Relaxed structures from a DFT study of the reaction Zr* + SiCl4(g) → [1 Si in Zr's place]* + ZrCl4(g) at a top Zr atom (originally bonded to 6 O) on bare monoclinic ZrO2(-111)

They can include metastable forms and reference structures, such as a clean host or a free molecule. Learned potentials proposed many of the starting structures, and made any amorphous part.

A slab (O72SiZr35), relaxed in r2SCAN+rVV10 with the first 36 atoms held:
108
Lattice="11.9703 0 0 -4.9808 11.1149 0 0 0 27.5" pbc="T T F"
O 8.003 3.232 6
O 2.352 6.937 6
O -3.298 10.642 6
O 10.682 0.442 6.446
O 5.031 4.147 6.446
O -0.619 7.852 6.446
O 4.436 0.532 6.537
O -1.214 4.237 6.537
O 5.106 7.942 6.537
O 8.232 0.659 6.926
Zr 9.528 2.347 6.899
O 2.582 4.364 6.926
Zr 3.877 6.052 6.899
O -3.069 8.069 6.926
Zr -1.773 9.757 6.899
O 1.8 2.027 7.142
O 8.12 5.732 7.142
O 2.47 9.437 7.142
Zr 3.832 2.599 7.155
Zr -1.819 6.304 7.155
Zr 4.501 10.009 7.155
Zr 6.307 0.128 7.431
Zr 0.589 0.353 7.428
Zr 0.657 3.833 7.431
Zr 6.909 4.058 7.428
Zr 6.976 7.538 7.431
Zr 1.258 7.763 7.428
O 5.876 2.143 7.948
O 0.226 5.848 7.948
O 6.546 9.553 7.948
O -0.562 2.257 8.149
O 5.758 5.962 8.149
O 0.108 9.667 8.149
O 8.593 3.098 8.498
O 2.943 6.803 8.498
O -2.708 10.508 8.498
O 3.79 2.941 9.15
O -1.897 6.646 9.129
O 4.437 10.36 9.135
O 6.702 0.241 9.533
O 1.056 3.912 9.495
O 7.352 7.589 9.529
O 0.247 0.302 9.717
O 6.578 4.007 9.72
O 0.896 7.706 9.721
Zr 5.573 2.079 10.069
Zr -0.136 5.786 10.062
Zr 6.187 9.474 10.062
O 4.274 0.48 10.24
Zr -0.264 2.275 10.235
O -1.405 4.176 10.16
O 4.917 7.864 10.23
Zr 6.054 5.977 10.334
Zr 0.391 9.697 10.288
Zr 8.642 3.596 10.488
Zr 2.956 7.305 10.505
Zr -2.679 11.011 10.508
O 9.765 1.732 10.625
O 4.092 5.413 10.606
O -1.58 9.142 10.563
Zr 8.456 0.13 10.778
Zr 2.792 3.828 10.753
Zr -2.853 7.547 10.752
O 1.791 1.878 11.075
O 2.422 9.276 11.053
O 8.128 5.502 11.176
O 1.633 5.673 11.287
O -4.021 9.419 11.275
O 7.38 2.061 11.369
O -1.11 6.712 11.641
O 4.589 2.957 11.682
O 5.205 10.341 11.664
O -0.153 2.925 12.167
O 6.071 6.506 12.348
O 0.346 10.105 12.332
O 3.17 7.291 12.653
O -2.427 11.077 12.652
O -3.241 7.526 12.803
O 3.041 11.101 12.799
O 2.452 3.744 12.853
O 9.457 3.609 13.136
Zr 1.408 1.836 13.315
Zr 1.978 5.745 13.363
Zr 2.031 9.193 13.397
Zr -3.686 9.509 13.37
Zr 7.763 1.989 13.534
Si -0.867 3.642 13.48
O 0.165 0.189 13.6
Zr 4.558 3.298 13.646
O 6.693 3.846 13.638
O -0.162 5.14 13.599
Zr 7.78 5.627 13.564
Zr -1.251 7.095 13.684
Zr 5.092 10.655 13.708
O 0.871 7.459 13.848
O 5.778 1.533 13.921
Zr 5.074 7.236 13.913
Zr -0.557 10.959 13.911
O 6.404 8.925 13.952
O 3.871 5.339 14.244
O 3.284 1.778 14.332
O 3.904 9.071 14.347
O -1.811 9.151 14.281
O 0.014 2.756 14.538
O 9.268 1.19 14.562
O -2.5 5.962 14.631
O 0.954 10.053 14.806
O 6.536 6.348 14.891

A slab (O72SiZr35), relaxed in r2SCAN+rVV10 with the first 36 atoms held:
108
Lattice="11.9703 0 0 -4.9808 11.1149 0 0 0 27.5" pbc="T T F"
O 8.003 3.232 6
O 2.352 6.937 6
O -3.298 10.642 6
O 10.682 0.442 6.446
O 5.031 4.147 6.446
O -0.619 7.852 6.446
O 4.436 0.532 6.537
O -1.214 4.237 6.537
O 5.106 7.942 6.537
O 8.232 0.659 6.926
Zr 9.528 2.347 6.899
O 2.582 4.364 6.926
Zr 3.877 6.052 6.899
O -3.069 8.069 6.926
Zr -1.773 9.757 6.899
O 1.8 2.027 7.142
O 8.12 5.732 7.142
O 2.47 9.437 7.142
Zr 3.832 2.599 7.155
Zr -1.819 6.304 7.155
Zr 4.501 10.009 7.155
Zr 6.307 0.128 7.431
Zr 0.589 0.353 7.428
Zr 0.657 3.833 7.431
Zr 6.909 4.058 7.428
Zr 6.976 7.538 7.431
Zr 1.258 7.763 7.428
O 5.876 2.143 7.948
O 0.226 5.848 7.948
O 6.546 9.553 7.948
O -0.562 2.257 8.149
O 5.758 5.962 8.149
O 0.108 9.667 8.149
O 8.593 3.098 8.498
O 2.943 6.803 8.498
O -2.708 10.508 8.498
O 3.753 2.954 9.147
O -1.852 6.696 9.136
O 4.456 10.381 9.128
O 6.669 0.194 9.489
O 1.062 3.927 9.516
O 7.383 7.631 9.51
O 0.907 7.715 9.716
O 0.263 0.342 9.755
O 6.557 4.012 9.75
Zr -0.083 5.775 10.038
Zr 5.545 2.056 10.053
O -1.423 4.202 10.104
Zr 6.213 9.505 10.061
O 4.219 0.49 10.204
O 4.952 7.882 10.189
Zr -0.31 2.368 10.318
Zr 6.061 6.001 10.277
Zr 0.384 9.698 10.277
Zr 8.602 3.596 10.525
Zr 2.986 7.341 10.49
Zr -2.696 11.034 10.539
O 4.114 5.431 10.608
O -1.578 9.152 10.612
Zr 8.44 0.13 10.734
O 9.775 1.744 10.671
Zr 2.82 3.854 10.769
Zr -2.839 7.534 10.752
O 8.147 5.609 11.043
O 2.446 9.302 11.022
O 1.663 1.936 11.222
O 7.271 1.912 11.25
O 1.701 5.722 11.28
O -4.006 9.371 11.323
O -1.019 6.682 11.65
O 4.564 2.945 11.679
O 5.232 10.353 11.66
O -0.253 3.328 12.349
O 6.135 6.43 12.324
O 0.419 10.24 12.28
O 8.676 3.578 12.583
O 3.397 7.404 12.615
O -2.383 11.039 12.66
O 8.078 0.012 12.773
O 2.524 3.842 12.893
O -3.119 7.41 12.895
Zr 7.814 5.438 13.296
Zr 2.247 5.865 13.334
Zr 1.367 1.933 13.414
Zr 7.694 2.022 13.429
Zr 2.157 9.302 13.352
Zr -3.591 9.47 13.374
O 0.952 7.636 13.462
O 0.22 0.256 13.628
Zr -1.022 7.07 13.592
Zr 4.532 3.294 13.67
Zr 5.138 10.746 13.685
O 6.519 3.867 13.803
Si -0.594 4.076 13.8
O 5.698 1.526 13.87
Zr 5.283 7.262 13.941
Zr -0.511 10.962 13.876
O -1.944 5.111 14.011
O 6.506 8.977 13.961
O 0.373 5.401 14.056
O 4.02 5.445 14.3
O -1.692 9.036 14.25
O 9.316 1.355 14.411
O 3.21 1.788 14.366
O 4.012 9.153 14.369
O 0.103 2.929 14.718
O 6.846 6.373 14.772
O 1.017 10.065 14.775

A slab (O72SiZr35), relaxed in r2SCAN+rVV10 with the first 36 atoms held:
108
Lattice="11.9703 0 0 -4.9808 11.1149 0 0 0 27.5" pbc="T T F"
O 8.003 3.232 6
O 2.352 6.937 6
O -3.298 10.642 6
O 10.682 0.442 6.446
O 5.031 4.147 6.446
O -0.619 7.852 6.446
O 4.436 0.532 6.537
O -1.214 4.237 6.537
O 5.106 7.942 6.537
O 8.232 0.659 6.926
Zr 9.528 2.347 6.899
O 2.582 4.364 6.926
Zr 3.877 6.052 6.899
O -3.069 8.069 6.926
Zr -1.773 9.757 6.899
O 1.8 2.027 7.142
O 8.12 5.732 7.142
O 2.47 9.437 7.142
Zr 3.832 2.599 7.155
Zr -1.819 6.304 7.155
Zr 4.501 10.009 7.155
Zr 6.307 0.128 7.431
Zr 0.589 0.353 7.428
Zr 0.657 3.833 7.431
Zr 6.909 4.058 7.428
Zr 6.976 7.538 7.431
Zr 1.258 7.763 7.428
O 5.876 2.143 7.948
O 0.226 5.848 7.948
O 6.546 9.553 7.948
O -0.562 2.257 8.149
O 5.758 5.962 8.149
O 0.108 9.667 8.149
O 8.593 3.098 8.498
O 2.943 6.803 8.498
O -2.708 10.508 8.498
O -1.818 6.707 9.107
O 3.754 2.889 9.154
O 4.421 10.339 9.159
O 6.708 0.194 9.532
O 1.04 3.885 9.514
O 7.298 7.697 9.486
O 0.231 0.295 9.727
O 6.489 3.968 9.743
O 0.953 7.716 9.773
Zr 6.206 9.479 10.017
Zr 5.563 2.057 10.071
Zr -0.14 5.759 10.069
O 4.279 0.457 10.309
Zr -0.303 2.275 10.305
O -1.388 4.161 10.258
Zr 6.057 5.986 10.293
Zr 0.407 9.685 10.299
O 4.923 7.857 10.372
Zr 8.572 3.659 10.498
Zr 2.96 7.269 10.535
Zr -2.666 10.975 10.494
O 9.723 1.735 10.618
O 4.035 5.41 10.565
O 8.13 5.669 10.609
O -1.545 9.131 10.552
Zr -2.864 7.508 10.713
Zr 8.454 0.14 10.846
Zr 2.8 3.798 10.758
O 1.771 1.829 11.101
O 2.496 9.306 11.206
O 7.302 1.949 11.329
O 1.583 5.597 11.335
O -3.981 9.388 11.271
O 5.267 10.366 11.643
O 4.599 2.994 11.697
O -1.124 6.653 11.662
O -0.275 2.608 12.392
O 6.045 6.176 12.408
O 0.386 9.988 12.367
O 8.395 3.974 12.532
O 3.053 7.193 12.689
O -2.393 10.984 12.681
O 8.652 7.338 12.779
O 2.417 3.63 12.858
O 8.35 0.23 13.046
Zr 1.527 1.69 13.326
Zr -3.624 9.372 13.341
Zr 7.756 2.265 13.404
Zr 1.869 5.594 13.407
Zr 1.984 9.047 13.439
O 6.351 8.753 13.618
Zr 5.255 10.477 13.596
O 5.772 1.446 13.666
Zr 4.526 3.224 13.691
Zr -1.34 6.903 13.704
O 0.235 0.014 13.807
O -0.298 4.866 13.763
Zr 7.615 5.553 13.793
Si -0.755 3.248 13.868
Zr 4.947 7.117 13.858
O 0.789 7.328 13.896
Zr -0.476 10.942 13.902
O 9.758 2.557 14.208
O 6.501 3.766 14.21
O -1.815 8.948 14.23
O 3.743 5.277 14.266
O 3.92 9.019 14.3
O 3.351 1.68 14.393
O 9.342 5.856 14.74
O 0.45 2.6 14.762
O 0.973 9.999 14.848
O 6.32 6.414 15.029

A slab (O72SiZr35), relaxed in r2SCAN+rVV10 with the first 36 atoms held:
108
Lattice="11.9703 0 0 -4.9808 11.1149 0 0 0 27.5" pbc="T T F"
O 8.003 3.232 6
O 2.352 6.937 6
O -3.298 10.642 6
O 10.682 0.442 6.446
O 5.031 4.147 6.446
O -0.619 7.852 6.446
O 4.436 0.532 6.537
O -1.214 4.237 6.537
O 5.106 7.942 6.537
O 8.232 0.659 6.926
Zr 9.528 2.347 6.899
O 2.582 4.364 6.926
Zr 3.877 6.052 6.899
O -3.069 8.069 6.926
Zr -1.773 9.757 6.899
O 1.8 2.027 7.142
O 8.12 5.732 7.142
O 2.47 9.437 7.142
Zr 3.832 2.599 7.155
Zr -1.819 6.304 7.155
Zr 4.501 10.009 7.155
Zr 6.307 0.128 7.431
Zr 0.589 0.353 7.428
Zr 0.657 3.833 7.431
Zr 6.909 4.058 7.428
Zr 6.976 7.538 7.431
Zr 1.258 7.763 7.428
O 5.876 2.143 7.948
O 0.226 5.848 7.948
O 6.546 9.553 7.948
O -0.562 2.257 8.149
O 5.758 5.962 8.149
O 0.108 9.667 8.149
O 8.593 3.098 8.498
O 2.943 6.803 8.498
O -2.708 10.508 8.498
O 3.771 2.964 9.149
O -1.89 6.61 9.145
O 4.439 10.322 9.131
O 6.686 0.248 9.52
O 1.036 3.892 9.505
O 7.376 7.596 9.528
O 0.265 0.303 9.694
O 6.567 3.998 9.734
O 0.902 7.714 9.73
Zr 6.215 9.445 10.044
O 4.221 0.487 10.142
Zr 5.525 2.075 10.057
Zr -0.121 5.779 10.075
Zr -0.309 2.244 10.237
O 4.924 7.862 10.197
O -1.349 4.108 10.347
Zr 6.059 5.982 10.323
Zr 0.387 9.7 10.298
O 9.653 1.692 10.372
Zr 8.627 3.578 10.503
Zr 2.957 7.312 10.526
Zr -2.69 11.026 10.499
O 4.095 5.423 10.622
O -1.549 9.138 10.643
Zr 8.448 0.126 10.733
Zr 2.786 3.861 10.764
Zr -2.84 7.518 10.786
O 2.464 9.315 11.029
O 8.143 5.525 11.137
O 1.703 1.943 11.159
O 1.637 5.669 11.275
O -3.996 9.441 11.276
O 7.303 2.037 11.363
O 5.244 10.339 11.634
O 4.534 2.93 11.697
O -1.134 6.563 11.679
O 0.491 10.482 12.241
O -0.638 1.85 12.263
O 6.108 6.538 12.3
O -2.403 11.101 12.622
O 3.326 7.361 12.662
O 8.161 0.082 12.839
O 9.261 3.457 12.799
O -3.202 7.546 12.824
O 2.394 3.8 12.874
O 0.875 7.768 12.998
Zr 1.412 1.853 13.328
Zr 2.137 9.294 13.28
Zr 7.618 2.043 13.422
Zr 2.006 5.846 13.394
Zr -3.559 9.522 13.381
Si 10.555 2.644 13.49
O 6.648 3.884 13.517
Zr 7.857 5.646 13.482
Zr 5.276 10.625 13.616
Zr 4.505 3.374 13.656
Zr -1.062 7.081 13.705
O 6.465 8.927 13.757
Zr 5.146 7.256 13.882
Zr -0.497 10.992 13.878
O 0.36 0.144 14.017
O 5.768 1.614 14.065
O 3.966 5.352 14.238
O -1.684 9.149 14.245
O 9.62 1.544 14.316
O 3.262 1.801 14.319
O -0.057 3.053 14.251
O 4.027 9.174 14.334
O -2.364 5.742 14.404
O 0.423 5.873 14.48
O 1 10.03 14.735
O 6.655 6.391 14.839
